Relaxed crystal structures

YBi(PO4)2 (I-4m2), relaxed in HSE06:
{"group": "I-4m2", "cell": {"a": 7.029, "c": 6.089}, "sites": [["Y", "2a", 0, 0, 0], ["Bi", "2c", 0, 0.5, 0.25], ["P", "2b", 0, 0, 0.5], ["P", "2d", 0, 0.5, 0.75], ["O", "8i", 0.1689, 0, 0.661], ["O", "8i", 0.3256, 0, 0.0961]]}

YSb(PO4)2 (I-4m2), relaxed in HSE06:
{"group": "I-4m2", "cell": {"a": 6.976, "c": 6.039}, "sites": [["Y", "2a", 0, 0, 0], ["Sb", "2c", 0, 0.5, 0.25], ["P", "2b", 0, 0, 0.5], ["P", "2d", 0, 0.5, 0.75], ["O", "8i", 0.171, 0, 0.6614], ["O", "8i", 0.326, 0, 0.0928]]}

HoBi(AsO4)2 (I-4m2), relaxed in HSE06:
{"group": "I-4m2", "cell": {"a": 7.166, "c": 6.342}, "sites": [["Ho", "2a", 0, 0, 0], ["Bi", "2c", 0, 0.5, 0.25], ["As", "2b", 0, 0, 0.5], ["As", "2d", 0, 0.5, 0.75], ["O", "8i", 0.1756, 0, 0.6768], ["O", "8i", 0.3173, 0, 0.0824]]}

BiSc(PO4)2 (I-4m2), relaxed in HSE06:
{"group": "I-4m2", "cell": {"a": 6.918, "c": 5.949}, "sites": [["Sc", "2a", 0, 0, 0], ["Bi", "2c", 0, 0.5, 0.25], ["P", "2b", 0, 0, 0.5], ["P", "2d", 0, 0.5, 0.75], ["O", "8i", 0.1673, 0, 0.6699], ["O", "8i", 0.3204, 0, 0.0956]]}

NdSc(PO4)2 (I-4m2), relaxed in HSE06:
{"group": "I-4m2", "cell": {"a": 6.925, "c": 5.96}, "sites": [["Sc", "2a", 0, 0, 0], ["Nd", "2c", 0, 0.5, 0.25], ["P", "2b", 0, 0, 0.5], ["P", "2d", 0, 0.5, 0.75], ["O", "8i", 0.1678, 0, 0.6681], ["O", "8i", 0.3207, 0, 0.0958]]}

LaLu(PO4)2 (I-4m2), relaxed in HSE06:
{"group": "I-4m2", "cell": {"a": 7.06, "c": 6.117}, "sites": [["Lu", "2a", 0, 0, 0], ["La", "2c", 0, 0.5, 0.25], ["P", "2b", 0, 0, 0.5], ["P", "2d", 0, 0.5, 0.75], ["O", "8i", 0.1671, 0, 0.6611], ["O", "8i", 0.3243, 0, 0.0994]]}
